Relaxed structures from a DFT study of the asymmetric 24.7° tilt grain boundary about [110], (-6 6 5)/(-7 7 1) in CsCl-type NiAl

They can include metastable forms and reference structures, such as a clean host or a free molecule. Learned potentials proposed many of the starting structures, and made any amorphous part.

A form of the boundary (165 Al and 165 Ni atoms), relaxed in r2SCAN:
330
Lattice="4.05 0 0.0002 2.025 20.0461 -0.0002 -2.011 4.6734 48.4387" pbc="T T T"
Al 0 0 0
Ni 2.025 8.256 0.135
Al 4.05 16.561 0.335
Ni 4.05 4.732 0.396
Al 2.025 13.033 0.594
Ni 2.025 1.231 0.715
Al 4.05 9.506 0.862
Al 2.025 5.978 1.128
Ni 2.025 17.803 1.064
Ni 4.05 14.285 1.324
Al 4.05 2.47 1.426
Ni 2.025 10.754 1.593
Al 4.05 19.032 1.784
Ni 4.05 7.225 1.86
Ni 2.025 3.706 2.131
Al 2.025 15.536 2.063
Al 4.05 11.998 2.313
Ni 2.024 20.271 2.485
Al 2.025 8.472 2.586
Ni 4.05 16.781 2.822
Al 4.05 4.942 2.861
Ni 2.025 13.242 3.042
Al 2.025 1.451 3.21
Ni 4.05 9.718 3.318
Ni 2.025 6.189 3.576
Al 2.025 18.023 3.572
Al 4.05 14.499 3.773
Ni 4.05 2.674 3.911
Al 2.025 10.965 4.043
Al 4.05 7.437 4.308
Ni 4.049 19.264 4.277
Ni 2.025 15.743 4.516
Al 2.025 3.914 4.599
Ni 4.05 12.213 4.757
Ni 2.025 8.683 5.038
Al 2.025 20.472 4.979
Ni 4.051 5.155 5.312
Al 4.05 17.021 5.305
Al 2.025 13.463 5.495
Ni 2.025 1.652 5.737
Al 4.05 9.94 5.77
Al 2.026 6.397 6.03
Ni 4.05 14.711 6.202
Ni 2.025 18.28 6.17
Al 0 2.906 6.362
Ni 2.025 11.203 6.493
Ni 4.051 7.654 6.753
Al 4.05 19.476 6.821
Al 2.025 15.962 6.942
Ni 2.025 4.088 7.043
Al 4.05 12.439 7.205
Ni 2.025 20.757 7.431
Al 2.026 8.926 7.494
Al 4.05 5.374 7.765
Ni 4.051 17.223 7.823
Ni 2.026 13.685 7.96
Ni 4.051 10.188 8.226
Al 2.025 1.75 8.341
Ni 2.026 6.637 8.461
Al 4.051 14.881 8.667
Al 2.025 18.571 8.665
Ni 0 3.066 8.79
Al 2.026 11.415 8.947
Al 4.05 7.936 9.159
Ni 2.026 16.169 9.27
Al 2.025 4.35 9.412
Ni 4.051 12.586 9.651
Ni 2.025 9.216 9.995
Ni 4.05 5.725 10.186
Al 2.025 21.018 10.157
Al 4.051 17.07 10.325
Ni 4.051 19.576 10.272
Al 2.026 14.001 10.37
Al 4.05 10.324 10.739
Al 2.026 7.013 10.85
Ni 2.025 2.185 10.886
Al 0 3.567 11.211
Ni 2.026 11.468 11.412
Ni 4.051 8.156 11.534
Al 2.025 18.639 11.47
Ni 2.024 4.866 11.652
Ni 2.025 16.269 11.87
Al 4.05 12.568 12.103
Al 4.05 15.244 12.49
Ni 2.025 13.755 12.601
Ni 4.05 17.865 12.573
Al 4.049 20.372 12.665
Al 2.025 9.136 12.805
Ni -0.001 1.812 12.852
Al 2.025 3.198 13.179
Ni 0 4.855 13.298
Al 2.025 6.371 13.479
Ni 4.049 10.354 13.578
Ni 4.05 7.729 13.792
Al 2.025 11.849 13.94
Al 2.025 17.715 14.166
Ni 4.05 13.532 14.284
Al 2.025 15.025 14.446
Ni 4.05 16.41 14.644
Ni 4.05 19.007 14.828
Al 2.025 20.382 14.786
Ni 2.024 1.646 14.927
Al -0.001 3.15 15.079
Ni 2.024 4.597 15.204
Al 0 6.046 15.447
Ni 2.025 7.556 15.585
Al 4.05 8.969 15.714
Ni 2.024 10.295 15.766
Al 4.05 11.723 15.904
Ni 2.025 13.162 16.083
Al 4.05 14.667 16.374
Ni 2.025 16.161 16.502
Al 4.05 17.486 16.719
Ni 2.025 18.848 16.683
Al 4.05 20.25 16.903
Ni 2.025 21.639 16.993
Al 2.025 3.001 17.102
Ni 0 4.412 17.247
Al 2.025 5.858 17.398
Ni 0 7.306 17.562
Al 2.026 8.733 17.721
Ni 4.052 10.161 17.851
Al 2.026 11.554 17.96
Ni 4.051 12.96 18.122
Al 2.026 14.404 18.298
Ni 4.052 15.827 18.514
Al 2.026 17.256 18.67
Ni 4.051 18.674 18.82
Al 2.027 20.056 18.894
Ni 4.051 21.464 19.043
Al 0.002 2.831 19.148
Ni 2.027 4.238 19.285
Al 0.002 5.665 19.417
Ni 2.027 7.086 19.57
Al 0.003 8.519 19.723
Ni 2.028 9.95 19.873
Al 4.053 11.357 20.015
Ni 2.029 12.769 20.169
Al 4.053 14.177 20.325
Ni 2.028 15.592 20.497
Al 4.054 17.025 20.662
Ni 2.029 18.455 20.812
Al 4.054 19.866 20.943
Ni 2.029 21.276 21.052
Al 2.03 2.643 21.184
Ni 0.005 4.054 21.309
Al 2.03 5.472 21.447
Ni 0.005 6.888 21.592
Al 2.03 8.312 21.737
Ni 0.005 9.733 21.888
Al 2.03 11.148 22.045
Ni 4.056 12.563 22.193
Al 2.031 13.976 22.353
Ni 4.055 15.39 22.507
Al 2.031 16.814 22.661
Ni 4.056 18.239 22.812
Al 2.032 19.66 22.955
Ni 4.057 21.078 23.078
Al 0.007 2.44 23.208
Ni 2.032 3.852 23.331
Al 0.007 5.267 23.471
Ni 2.032 6.687 23.616
Al 0.008 8.109 23.759
Ni 2.032 9.526 23.913
Al 0.008 10.944 24.064
Ni 2.033 12.359 24.219
Al 4.058 13.775 24.375
Ni 2.034 15.193 24.526
Al 4.058 16.61 24.68
Ni 2.034 18.031 24.823
Al 4.059 19.452 24.968
Ni 2.034 20.867 25.107
Al 4.059 22.279 25.231
Ni 0.009 3.641 25.361
Al 2.034 5.058 25.484
Ni 0.01 6.48 25.626
Al 2.035 7.905 25.778
Ni 0.011 9.329 25.932
Al 2.036 10.743 26.086
Ni 0.011 12.156 26.245
Al 2.036 13.571 26.394
Ni 4.061 14.986 26.551
Al 2.036 16.407 26.701
Ni 4.061 17.831 26.847
Al 2.036 19.247 26.991
Ni 4.061 20.664 27.13
Al 2.037 22.075 27.255
Ni 2.037 3.443 27.387
Al 0.012 4.853 27.495
Ni 2.037 6.264 27.627
Al 0.012 7.694 27.777
Ni 2.038 9.127 27.942
Al 0.013 10.542 28.114
Ni 2.037 11.95 28.27
Al 0.013 13.362 28.423
Ni 2.038 14.768 28.566
Al 4.063 16.2 28.716
Ni 2.039 17.633 28.869
Al 4.064 19.054 29.022
Ni 2.039 20.481 29.154
Al 4.064 21.888 29.291
Ni 0.015 3.255 29.396
Al 2.04 4.663 29.545
Ni 0.015 6.045 29.619
Al 2.04 7.463 29.769
Ni 0.014 8.892 29.925
Al 2.04 10.315 30.141
Ni 0.015 11.759 30.317
Al 2.04 13.164 30.479
Ni 0.015 14.558 30.588
Al 2.04 15.986 30.718
Ni 4.066 17.413 30.877
Al 2.041 18.86 31.041
Ni 4.066 20.307 31.192
Al 2.041 21.717 31.337
Ni 2.041 3.08 31.446
Al 0.016 4.469 31.535
Al 0.016 7.232 31.72
Ni 2.041 5.871 31.755
Ni 2.041 8.558 31.937
Al 0.016 10.052 32.065
Ni 2.041 11.557 32.356
Al 0.016 12.995 32.534
Ni 2.042 14.424 32.673
Al 0.016 15.75 32.725
Ni 2.041 17.163 32.854
Al 4.066 18.673 32.992
Ni 2.042 20.121 33.235
Al 4.067 21.569 33.36
Ni 2.042 23.073 33.512
Ni 0.016 5.712 33.611
Al 2.041 4.336 33.653
Ni 0.016 8.309 33.795
Al 2.041 9.694 33.993
Ni 0.016 11.187 34.155
Al 2.041 7.004 34.272
Al 2.041 12.87 34.499
Ni 0.016 16.99 34.647
Ni 0.017 14.364 34.861
Al 2.041 18.348 34.959
Ni 4.066 19.864 35.141
Al 2.042 21.521 35.259
Al 2.041 15.582 35.634
Ni 4.067 22.907 35.587
Al 0.017 4.347 35.774
Ni 2.041 10.964 35.838
Ni 0.016 6.854 35.866
Al 0.016 9.475 35.949
Al 0.016 12.151 36.336
Ni 2.041 8.45 36.568
Ni 2.042 19.853 36.787
Ni 0.015 16.563 36.905
Al 2.041 6.08 36.968
Ni 2.041 13.251 37.027
Al 4.066 21.152 37.228
Al 2.04 17.706 37.589
Ni 2.041 22.534 37.553
Al 0.016 14.395 37.7
Al 0.015 7.649 38.114
Al 2.04 10.718 38.069
Ni 0.015 5.143 38.167
Al 2.041 3.701 38.282
Ni 0.016 18.994 38.253
Ni 2.041 15.503 38.444
Ni 0.015 12.133 38.788
Al 2.041 20.369 39.027
Ni 2.04 8.55 39.169
Al 0.016 16.783 39.28
Al 2.041 13.304 39.492
Ni 4.066 21.653 39.649
Al 2.042 6.148 39.774
Al 0.015 9.838 39.772
Ni 2.04 18.082 39.978
Al 2.041 22.969 40.098
Ni 0.015 14.531 40.213
Ni 2.04 11.034 40.479
Ni 0.015 7.496 40.616
Al 0.016 19.345 40.674
Al 2.04 15.792 40.945
Ni 2.041 3.962 41.008
Al 0.016 12.28 41.234
Ni 2.041 20.631 41.396
Al 2.041 8.757 41.497
Al 0.016 5.243 41.618
Ni 0.015 17.064 41.686
Ni 2.041 13.516 41.946
Al 4.066 21.813 42.077
Ni 0.016 10.008 42.237
Ni 2.041 6.439 42.269
Al 2.041 18.322 42.409
Al 0.016 14.779 42.669
Ni 2.041 23.067 42.702
Al 2.041 11.256 42.944
Al 0.017 7.698 43.134
Ni 0.015 19.564 43.126
Ni 2.041 16.035 43.401
Al 2.042 4.247 43.46
Ni 0.016 12.506 43.682
Al 2.041 20.805 43.84
Ni 2.041 8.976 43.923
Al 0.016 17.282 44.13
Ni 0.017 5.455 44.162
Al 2.041 13.754 44.396
Ni 0.016 22.045 44.528
Al 0.016 10.22 44.666
Al 2.042 6.696 44.867
Ni 2.041 18.53 44.862
Ni 0.016 15.001 45.121
Al 2.041 23.268 45.229
Ni 2.041 11.476 45.397
Ni 0.016 7.938 45.616
Al 0.016 19.777 45.578
Al 2.041 16.247 45.853
Ni 2.042 4.448 45.954
Al 0.016 12.721 46.126
Ni 2.041 21.013 46.308
Al 2.041 9.183 46.376
Ni 0.016 17.494 46.579
Al 0.016 5.687 46.655
Ni 2.041 13.965 46.846
Al 0.016 22.249 47.013
Ni 0.017 10.434 47.115
Al 2.041 18.741 47.311
Ni 2.041 6.916 47.375
Al 0.016 15.213 47.577
Ni 2.041 23.487 47.724
Al 2.041 11.686 47.845
Ni 0.016 19.987 48.043
Al 0.016 8.158 48.104
Ni 2.041 16.463 48.304

A form of the boundary (176 Al and 176 Ni atoms), relaxed in r2SCAN:
352
Lattice="4.05 0 0.0006 2.025 20.0461 0.0049 -1.9943 5.4296 51.61" pbc="T T T"
Ni 3.038 10.023 0
Al 5.063 18.276 0.112
Ni 1.012 6.535 0.334
Al 3.038 14.75 0.384
Ni 3.038 3.028 0.626
Al 5.062 11.254 0.714
Ni 3.038 19.529 0.856
Al 3.037 7.77 1.053
Ni 5.063 15.995 1.107
Al 1.013 4.266 1.355
Ni 3.037 12.484 1.428
Al 3.038 0.739 1.592
Ni 1.012 9.004 1.78
Al 3.038 17.246 1.829
Ni 3.037 5.505 2.086
Al 5.062 13.727 2.134
Ni 1.012 1.99 2.348
Al 3.037 10.238 2.489
Ni 5.062 18.498 2.563
Al 1.013 6.744 2.807
Ni 3.037 14.972 2.84
Al 3.038 3.232 3.089
Ni 1.012 11.48 3.206
Al 3.038 19.746 3.302
Ni 3.038 7.98 3.538
Al 5.062 16.216 3.559
Ni 1.013 4.477 3.825
Al 3.038 12.712 3.915
Ni 3.038 0.942 4.044
Al 1.013 9.224 4.262
Ni 3.037 17.464 4.275
Al 3.038 5.718 4.56
Ni 5.063 13.951 4.586
Al 1.013 2.2 4.802
Ni 3.038 10.464 4.976
Al 5.062 18.701 5.013
Ni 1.013 6.958 5.278
Al 3.037 15.18 5.306
Ni 3.038 3.452 5.561
Al 1.012 11.697 5.691
Ni 3.038 19.944 5.747
Al 3.038 8.212 6.017
Ni 5.062 16.412 6.004
Al 1.013 4.692 6.316
Ni 3.038 12.919 6.421
Al 3.038 1.16 6.485
Al 3.037 17.66 6.719
Ni 1.014 9.465 6.759
Ni 3.039 5.938 7.03
Al 5.063 14.16 7.029
Ni 1.013 2.408 7.259
Al 3.038 10.694 7.487
Ni 5.062 18.917 7.451
Al 1.014 7.181 7.734
Ni 3.038 15.366 7.78
Al 3.038 3.666 8.048
Ni 1.013 11.963 8.171
Al 3.037 20.154 8.217
Al 5.062 16.666 8.42
Ni 3.039 8.448 8.504
Ni 1.013 4.911 8.846
Ni 3.037 1.316 8.9
Al 3.038 13.102 9.001
Ni 3.037 17.895 9.137
Al 1.014 9.718 9.273
Ni 1.013 14.473 9.381
Al 3.039 6.127 9.515
Al 1.012 2.613 9.646
Al 5.062 19.088 9.945
Ni 3.039 10.884 10.022
Ni 1.014 7.293 10.111
Al 3.038 15.499 10.25
Ni 3.037 3.935 10.587
Ni 1.015 12.401 10.64
Ni 3.035 20.346 10.718
Ni 5.063 16.662 10.826
Al 3.04 8.709 10.952
Al 3.034 1.537 11.281
Al 3.038 17.99 11.451
Al 1.013 5.215 11.604
Ni 1.01 2.781 11.919
Ni 3.039 6.584 11.904
Al 3.04 12.532 11.919
Al 1.014 10.497 11.99
Al 1.015 14.464 12.058
Ni 1.015 8.202 12.256
Ni 3.04 15.798 12.713
Al 5.066 17.069 13.165
Al 5.069 19.735 13.319
Ni 1.015 12.42 13.503
Ni 3.045 21.026 13.474
Al 3.042 2.59 13.607
Ni 3.043 18.397 13.641
Ni 1.017 4.002 13.935
Al 3.042 5.296 13.86
Al 3.041 8.214 13.863
Ni 1.016 6.623 13.964
Ni 1.016 9.661 14.272
Al 3.04 11.069 14.338
Al 3.042 13.784 14.458
Ni 1.017 15.108 14.591
Al 3.042 16.566 15.063
Ni 5.067 18.177 15.308
Al 3.042 19.655 15.521
Ni 5.067 21.01 15.497
Al 1.017 2.333 15.63
Ni 3.042 3.751 15.778
Al 1.017 5.208 15.949
Ni 3.042 6.629 15.952
Al 1.017 8.005 16.05
Ni 3.041 9.438 16.161
Al 1.017 10.857 16.323
Al 1.017 13.59 16.527
Ni 3.043 12.228 16.601
Ni 3.043 14.926 16.791
Al 1.018 16.394 16.965
Ni 3.043 17.858 17.15
Al 5.069 19.36 17.403
Ni 3.044 20.826 17.58
Al 3.044 2.161 17.663
Ni 1.019 3.578 17.771
Al 3.044 5.008 17.902
Ni 1.02 6.427 18.04
Al 3.045 7.825 18.119
Ni 1.019 9.215 18.231
Al 3.045 10.595 18.402
Ni 1.02 12.027 18.501
Al 3.045 13.428 18.719
Ni 1.021 14.808 18.822
Al 3.046 16.231 18.983
Ni 1.021 17.652 19.148
Al 3.046 19.102 19.337
Ni 5.072 20.568 19.525
Al 3.047 22.007 19.679
Ni 3.048 3.389 19.799
Al 1.022 4.796 19.92
Ni 3.047 6.216 20.048
Al 1.023 7.626 20.176
Ni 3.048 9.015 20.321
Al 1.023 10.419 20.428
Ni 3.049 11.813 20.566
Al 1.024 13.224 20.724
Ni 3.049 14.636 20.876
Al 1.024 16.044 21.007
Ni 3.049 17.459 21.172
Al 1.024 18.894 21.324
Ni 3.05 20.33 21.491
Al 5.075 21.778 21.656
Ni 1.025 3.17 21.809
Al 3.051 4.586 21.94
Ni 1.026 6.004 22.073
Al 3.051 7.411 22.211
Ni 1.026 8.821 22.35
Al 3.051 10.226 22.478
Ni 1.027 11.624 22.621
Al 3.052 13.032 22.753
Ni 1.026 14.441 22.898
Al 3.052 15.853 23.044
Ni 1.027 17.268 23.179
Al 3.053 18.693 23.336
Ni 1.028 20.119 23.484
Al 3.053 21.554 23.648
Ni 3.053 2.944 23.799
Al 1.029 4.369 23.956
Ni 3.054 5.792 24.093
Al 1.029 7.203 24.238
Ni 3.054 8.617 24.37
Al 1.029 10.024 24.516
Ni 3.054 11.434 24.652
Al 1.03 12.841 24.786
Ni 3.055 14.248 24.931
Al 1.03 15.662 25.067
Ni 3.055 17.072 25.205
Al 1.031 18.49 25.351
Ni 3.056 19.907 25.496
Al 1.031 21.337 25.649
Ni 1.032 2.721 25.805
Al 3.057 4.151 25.961
Ni 1.032 5.58 26.113
Al 3.058 6.998 26.258
Ni 1.033 8.415 26.404
Al 3.058 9.826 26.542
Ni 1.033 11.24 26.678
Al 3.059 12.646 26.823
Ni 1.034 14.053 26.957
Al 3.059 15.463 27.093
Ni 1.034 16.871 27.239
Al 3.059 18.284 27.371
Ni 1.034 19.696 27.516
Al 3.06 21.118 27.653
Ni 1.035 22.543 27.81
Al 1.035 3.934 27.961
Ni 3.06 5.368 28.125
Al 1.036 6.794 28.273
Ni 3.061 8.219 28.43
Al 1.036 9.634 28.565
Ni 3.062 11.046 28.711
Al 1.037 12.456 28.856
Ni 3.062 13.863 28.988
Al 1.037 15.262 29.131
Ni 3.062 16.667 29.259
Al 1.037 18.077 29.398
Ni 3.062 19.483 29.537
Al 1.038 20.902 29.669
Ni 3.063 22.317 29.8
Al -0.987 3.709 29.953
Ni 1.039 5.158 30.118
Al 3.064 6.594 30.285
Ni 1.039 8.028 30.437
Al 3.064 9.444 30.602
Ni 1.039 10.851 30.733
Al 3.065 12.264 30.885
Ni 1.04 13.675 31.043
Al 3.065 15.069 31.181
Ni 1.04 16.472 31.288
Al 3.065 17.861 31.433
Ni 1.041 19.271 31.561
Al 3.066 20.691 31.689
Ni 1.041 22.099 31.81
Al 1.041 3.48 31.93
Ni -0.983 4.919 32.084
Al 1.042 6.386 32.272
Ni 3.068 7.835 32.461
Al 1.043 9.257 32.626
Ni 3.068 10.679 32.787
Al 1.043 12.059 32.89
Ni 3.069 13.46 33.108
Al 1.044 14.892 33.207
Ni 3.069 16.272 33.378
Al 1.044 17.662 33.49
Ni 3.069 19.061 33.569
Al 1.044 20.479 33.707
Ni 3.069 21.91 33.838
Al 1.044 23.327 33.946
Ni 1.044 4.662 34.029
Al -0.981 6.127 34.206
Ni 1.045 7.63 34.459
Al 3.07 9.094 34.644
Ni 1.046 10.561 34.818
Ni 1.046 13.259 35.008
Al 3.071 11.898 35.082
Al 3.071 14.631 35.286
Ni 1.047 16.049 35.448
Al 3.072 17.482 35.559
Ni 1.047 18.859 35.657
Al 3.071 20.279 35.66
Ni 1.047 21.736 35.832
Al 3.071 23.155 35.98
Ni -0.978 4.478 36.112
Al 1.046 5.833 36.088
Ni -0.979 7.311 36.301
Al 1.046 8.921 36.546
Ni 3.072 10.379 37.018
Al 1.047 11.703 37.151
Al 1.048 14.418 37.271
Ni 3.072 15.827 37.338
Ni 3.072 18.864 37.645
Al 1.047 17.274 37.746
Al 1.047 20.191 37.749
Ni 3.072 21.486 37.674
Ni 1.046 7.091 37.968
Al 1.047 22.897 38.002
Ni 1.043 4.461 38.135
Ni 3.073 13.068 38.106
Al -0.981 5.753 38.29
Al -0.978 8.418 38.444
Ni 1.048 9.689 38.896
Ni 3.073 17.286 39.353
Al 3.073 11.023 39.551
Al 3.074 14.991 39.619
Al 1.048 12.955 39.69
Ni 1.05 18.903 39.705
Ni 3.079 22.707 39.69
Al 3.075 20.273 40.005
Al 1.05 7.498 40.158
Al 1.054 23.951 40.328
Al 1.048 16.778 40.657
Ni -0.974 8.825 40.783
Ni 1.054 5.141 40.891
Ni 3.073 13.087 40.969
Ni 1.051 21.552 41.022
Al 1.05 9.989 41.359
Ni 3.075 18.194 41.498
Ni 1.049 14.603 41.587
Al -0.973 6.4 41.664
Al 3.077 22.875 41.963
Al 1.05 19.361 42.094
Ni 3.075 11.014 42.228
Al 3.074 15.77 42.336
Ni 1.051 7.592 42.472
Al 1.05 12.386 42.608
Ni 1.051 24.171 42.709
Ni 3.075 20.577 42.763
Ni 1.049 17.039 43.105
Al -0.974 8.822 43.189
Al 1.051 5.333 43.392
Ni 3.075 13.525 43.438
Al 1.051 21.822 43.561
Ni 1.05 10.121 43.829
Al 3.075 18.306 43.875
Al 1.05 14.793 44.122
Ni -0.974 6.57 44.158
Ni 3.075 23.079 44.35
Al -0.974 11.328 44.58
Ni 1.05 19.549 44.579
Ni 3.075 16.023 44.85
Al 1.051 7.828 44.89
Al 1.051 24.328 45.124
Ni 1.051 12.568 45.188
Al 3.075 20.796 45.293
Ni -0.974 9.075 45.605
Al 1.05 17.275 45.592
Ni 1.05 5.544 45.862
Al 3.076 13.791 45.918
Ni 1.05 22.035 46.048
Al 1.051 10.307 46.303
Ni 3.075 18.529 46.331
Al -0.974 6.787 46.597
Ni 1.051 15.023 46.633
Al 3.076 23.288 46.807
Ni -0.974 11.537 47.023
Al 1.05 19.77 47.049
Ni 1.051 8.024 47.335
Al 3.076 16.264 47.347
Ni 1.051 24.546 47.565
Al 1.051 12.776 47.694
Ni 3.075 21.011 47.784
Al -0.974 9.271 48.05
Ni 1.051 17.507 48.071
Al 1.051 5.742 48.307
Ni 3.076 14.008 48.403
Al 1.051 22.255 48.52
Ni 1.051 10.515 48.77
Al 3.076 18.743 48.802
Ni -0.974 6.989 49.046
Al 1.051 15.249 49.12
Ni 3.076 23.497 49.261
Al -0.974 11.76 49.475
Ni 1.051 19.982 49.523
Al 1.051 8.242 49.78
Ni 3.076 16.484 49.829
Al 1.051 24.748 50.017
Ni 1.051 13.004 50.181
Al 3.076 21.222 50.254
Ni -0.974 9.493 50.502
Al 1.051 17.717 50.556
Ni 1.051 5.959 50.753
Al -0.974 14.233 50.895
Ni 1.051 22.459 50.983
Al 1.05 10.738 51.225
Ni 3.077 18.952 51.275
Al -0.974 7.212 51.497
